Relaxed surfaces of ThSrCu2Ge2N2 (P4mm)

Miller indices refer to the conventional cell with roughly a = 3.9 Å, c = 8.7 Å. A slab's termination, or an adsorbate's site, needn't be the most stable one. Unless it was free, the lattice is the bulk crystal's, which may come from another functional.

A (111) slab (6 Cu, 6 Ge, 6 N, 3 Sr and 3 Th atoms), relaxed in RPBE with the first 8 atoms held:
24
Lattice="5.5595 0 0 2.7798 9.2392 0 0 0 22.7157" pbc="T T F"
Ge 2.78 4.816 10.461
Sr 5.56 6.279 10.922
N 2.78 6.681 11.049
Cu 1.39 3.019 11.351
Cu 4.17 3.019 11.351
N 5.56 8.665 11.675
Th 2.78 8.816 11.723
Ge 2.78 1.263 12.255
Ge 5.625 5.842 7.571
Sr 2.829 7.198 8.265
N 5.651 7.592 8.478
Cu 4.219 4.085 8.632
Cu 1.374 4.038 8.651
Th 2.696 0.411 9.282
N 0.409 0.199 9.406
Ge 5.566 2.167 9.419
Ge 5.601 3.922 13.288
Sr 2.829 5.431 13.604
N 5.655 5.839 13.713
N 3.233 7.924 13.87
Cu 4.32 1.89 13.984
Cu 1.32 1.946 14.071
Th 5.485 8.004 14.171
Ge 5.584 0.154 15.22

A (111) slab (6 Cu, 6 Ge, 6 N, 3 Sr and 3 Th atoms), relaxed in RPBE with the first 13 atoms held:
24
Lattice="5.5595 0 0 2.7798 9.2392 0 0 0 22.7157" pbc="T T F"
Ge 5.625 5.842 6.321
Sr 2.829 7.198 7.015
N 5.651 7.592 7.228
Cu 1.374 4.038 7.401
Cu 4.219 4.085 7.382
Th 2.696 0.411 8.032
N 0.409 0.199 8.156
Ge 5.566 2.167 8.169
Ge 2.78 4.816 9.211
Sr 5.56 6.279 9.672
N 2.78 6.681 9.799
Cu 1.39 3.019 10.101
Cu 4.17 3.019 10.101
N 5.572 8.715 10.477
Th 2.757 8.866 10.493
Ge 2.751 1.372 11.093
Ge 5.598 3.94 12.05
Sr 2.822 5.457 12.343
N 5.644 5.86 12.456
N 3.212 7.954 12.616
Cu 4.322 1.928 12.8
Cu 1.29 1.98 12.914
Th 5.475 8.026 12.913
Ge 5.559 0.147 13.999

A (111) slab (6 Cu, 6 Ge, 6 N, 3 Sr and 3 Th atoms), relaxed in RPBE with the first 13 atoms held:
24
Lattice="5.5595 0 0 2.7798 9.2392 0 0 0 22.7157" pbc="T T F"
Ge 5.584 0.154 6.245
Th 5.485 8.004 7.295
Cu 1.32 1.946 7.394
Cu 4.32 1.89 7.482
N 3.233 7.924 7.595
N 5.655 5.839 7.752
Sr 2.829 5.431 7.862
Ge 5.601 3.922 8.178
Ge 2.78 1.263 9.211
Th 2.78 8.816 9.743
N 5.56 8.665 9.791
Cu 1.39 3.019 10.114
Cu 4.17 3.019 10.114
N 2.78 6.619 10.504
Sr 5.583 6.21 10.578
Ge 2.79 4.782 11.061
N 0.409 0.176 12.044
Ge 5.564 2.149 12.049
Th 2.697 0.384 12.18
Cu 1.372 4.003 12.861
Cu 4.227 4.05 12.888
N 5.65 7.569 13.002
Sr 2.834 7.183 13.207
Ge 5.629 5.828 13.926

A (111) slab with N added as an adsorbate (6 Cu, 6 Ge, 7 N, 3 Sr and 3 Th atoms), relaxed in RPBE with the first 13 atoms held:
25
Lattice="5.5595 0 0 2.7798 9.2392 0 0 0 22.7157" pbc="T T F"
Ge 5.584 0.154 6.245
Th 5.485 8.004 7.295
Cu 1.32 1.946 7.394
Cu 4.32 1.89 7.482
N 3.233 7.924 7.595
N 5.655 5.839 7.752
Sr 2.829 5.431 7.862
Ge 5.601 3.922 8.178
Ge 2.78 1.263 9.211
Th 2.78 8.816 9.743
N 5.56 8.665 9.791
Cu 1.39 3.019 10.114
Cu 4.17 3.019 10.114
N 2.77 6.605 10.493
Sr 5.557 6.226 10.561
Ge 2.741 4.801 11.096
N 5.241 0.137 12.039
Ge 5.67 2.032 12.175
Th 2.864 0.406 12.283
Cu 4.326 3.988 12.738
N 5.537 7.477 13.088
Cu 1.669 4.024 13.184
Sr 2.823 7.193 13.232
N 1.678 2.071 13.254
Ge 5.632 5.751 13.876

A (111) slab with N added as an adsorbate (6 Cu, 6 Ge, 7 N, 3 Sr and 3 Th atoms), relaxed in RPBE with the first 13 atoms held:
25
Lattice="5.5595 0 0 2.7798 9.2392 0 0 0 22.7157" pbc="T T F"
Ge 5.625 5.842 6.321
Sr 2.829 7.198 7.015
N 5.651 7.592 7.228
Cu 1.374 4.038 7.401
Cu 4.219 4.085 7.382
Th 2.696 0.411 8.032
N 0.409 0.199 8.156
Ge 5.566 2.167 8.169
Ge 2.78 4.816 9.211
Sr 5.56 6.279 9.672
N 2.78 6.681 9.799
Cu 1.39 3.019 10.101
Cu 4.17 3.019 10.101
N 5.396 8.725 10.439
Th 2.791 8.853 10.504
Ge 2.821 1.356 11.073
Ge 5.552 3.945 12.032
Sr 2.744 5.483 12.354
N 5.496 5.83 12.465
N 2.414 7.978 12.639
Cu 1.351 2.032 12.947
Cu 4.265 2.064 12.853
Th 5.586 8.05 12.977
Ge 5.35 0.156 14.109
N 1.609 0.457 14.055

A (111) slab with N added as an adsorbate (6 Cu, 6 Ge, 7 N, 3 Sr and 3 Th atoms), relaxed in RPBE with the first 13 atoms held:
25
Lattice="5.5595 0 0 2.7798 9.2392 0 0 0 22.7157" pbc="T T F"
Ge 5.584 0.154 6.245
Th 5.485 8.004 7.295
Cu 1.32 1.946 7.394
Cu 4.32 1.89 7.482
N 3.233 7.924 7.595
N 5.655 5.839 7.752
Sr 2.829 5.431 7.862
Ge 5.601 3.922 8.178
Ge 2.78 1.263 9.211
Th 2.78 8.816 9.743
N 5.56 8.665 9.791
Cu 1.39 3.019 10.114
Cu 4.17 3.019 10.114
N 2.778 6.618 10.546
Sr 5.567 6.212 10.578
Ge 2.78 4.777 11.152
Ge 5.572 2.142 11.924
N 5.4 0.231 12.12
Th 2.855 0.482 12.406
Cu 1.519 3.717 13.109
Cu 4.064 3.734 13.089
N 5.56 7.383 13.088
Sr 2.786 7.189 13.235
N 2.807 2.299 13.54
Ge 5.565 5.613 13.779

A (111) slab (6 Cu, 6 Ge, 6 N, 3 Sr and 3 Th atoms), relaxed in RPBE with the first 13 atoms held:
24
Lattice="5.5595 0 0 2.7798 9.2392 0 0 0 22.7157" pbc="T T F"
Ge 5.584 0.154 6.245
Th 5.485 8.004 7.295
Cu 1.32 1.946 7.394
Cu 4.32 1.89 7.482
N 3.233 7.924 7.595
N 5.655 5.839 7.752
Sr 2.829 5.431 7.862
Ge 5.601 3.922 8.178
Ge 2.78 1.263 9.211
Th 2.78 8.816 9.743
N 5.56 8.665 9.791
Cu 1.39 3.019 10.114
Cu 4.17 3.019 10.114
N 2.762 6.622 10.505
Sr 5.555 6.212 10.577
Ge 2.773 4.783 11.064
N 5.199 0.184 12.065
Ge 5.592 2.144 12.063
Th 2.894 0.385 12.196
Cu 4.204 3.999 12.843
Cu 1.35 4.054 12.896
N 5.498 7.571 13.005
Sr 2.746 7.183 13.216
Ge 5.504 5.822 13.915
